Relaxed surfaces of CsSrSb (Pnma)

Miller indices refer to the conventional cell with roughly a = 9.2 Å, b = 5.5 Å, c = 9.7 Å. A slab's termination, or an adsorbate's site, needn't be the most stable one. Unless it was free, the lattice is the bulk crystal's, which may come from another functional.

A (101) slab (8 Cs, 8 Sb and 8 Sr atoms), relaxed in r2SCAN+rVV10:
24
Lattice="5.5455 0 0 0 13.3595 0 0 0 27.6658" pbc="T T F"
Cs 4.159 11.79 7.434
Cs 1.386 5.794 7.906
Sb 1.386 9.343 8.51
Sr 4.159 2.56 8.979
Sb 1.386 1.133 9.616
Sr 4.159 8.47 9.968
Sb 4.159 5.234 10.786
Sr 1.386 11.434 10.92
Sr 1.386 3.735 11.787
Cs 4.159 1 12.682
Sb 4.159 10.519 12.683
Cs 1.386 7.739 12.829
Cs 4.159 5.621 14.836
Sb 1.386 2.84 14.983
Cs 1.386 12.359 14.984
Sr 4.159 9.625 15.879
Sr 4.159 1.925 16.746
Sb 1.386 8.125 16.88
Sr 1.386 4.89 17.697
Sb 4.159 12.226 18.049
Sr 1.386 10.8 18.687
Sb 4.159 4.016 19.155
Cs 4.159 7.565 19.76
Cs 1.386 1.57 20.232

A (101) slab (12 Cs, 12 Sb and 12 Sr atoms), relaxed in r2SCAN+rVV10 with the first 12 atoms held:
36
Lattice="5.5455 0 0 0 13.3595 0 0 0 34.3402" pbc="T T F"
Cs 4.159 5.628 14.864
Cs 1.386 12.371 14.926
Sb 1.386 2.833 15.144
Sr 4.159 9.636 15.674
Sb 1.386 8.104 16.611
Sr 4.159 1.959 16.713
Sr 1.386 4.99 17.627
Sb 4.159 12.205 17.729
Sr 1.386 10.672 18.666
Sb 4.159 4.116 19.196
Cs 4.159 7.937 19.415
Cs 1.386 1.321 19.476
Cs 4.159 11.736 7.381
Cs 1.386 5.694 7.923
Sb 1.386 9.269 8.379
Sr 4.159 2.523 9.039
Sb 1.386 1.124 9.691
Sr 4.159 8.407 9.86
Sb 4.159 5.191 10.846
Sr 1.386 11.37 10.809
Sr 1.386 3.697 11.88
Sb 4.159 10.496 12.501
Cs 4.159 0.91 12.725
Cs 1.386 7.722 12.71
Cs 1.386 6.039 21.615
Cs 4.159 12.587 21.63
Sb 1.386 9.812 21.839
Sr 4.159 3.251 22.46
Sb 1.386 1.758 23.494
Sr 4.159 8.938 23.531
Sr 1.386 11.902 24.48
Sb 4.159 5.825 24.649
Sr 1.386 4.426 25.301
Sb 4.159 11.04 25.961
Cs 4.159 1.254 26.417
Cs 1.386 8.573 26.959
